Relaxed crystal structures

ZrH2 (R-3m), relaxed in r2SCAN:
{"group": "R-3m", "cell": {"a": 3.328, "c": 8.637}, "sites": [["Zr", "3a", 0, 0, 0], ["H", "6c", 0, 0, 0.2447]]}
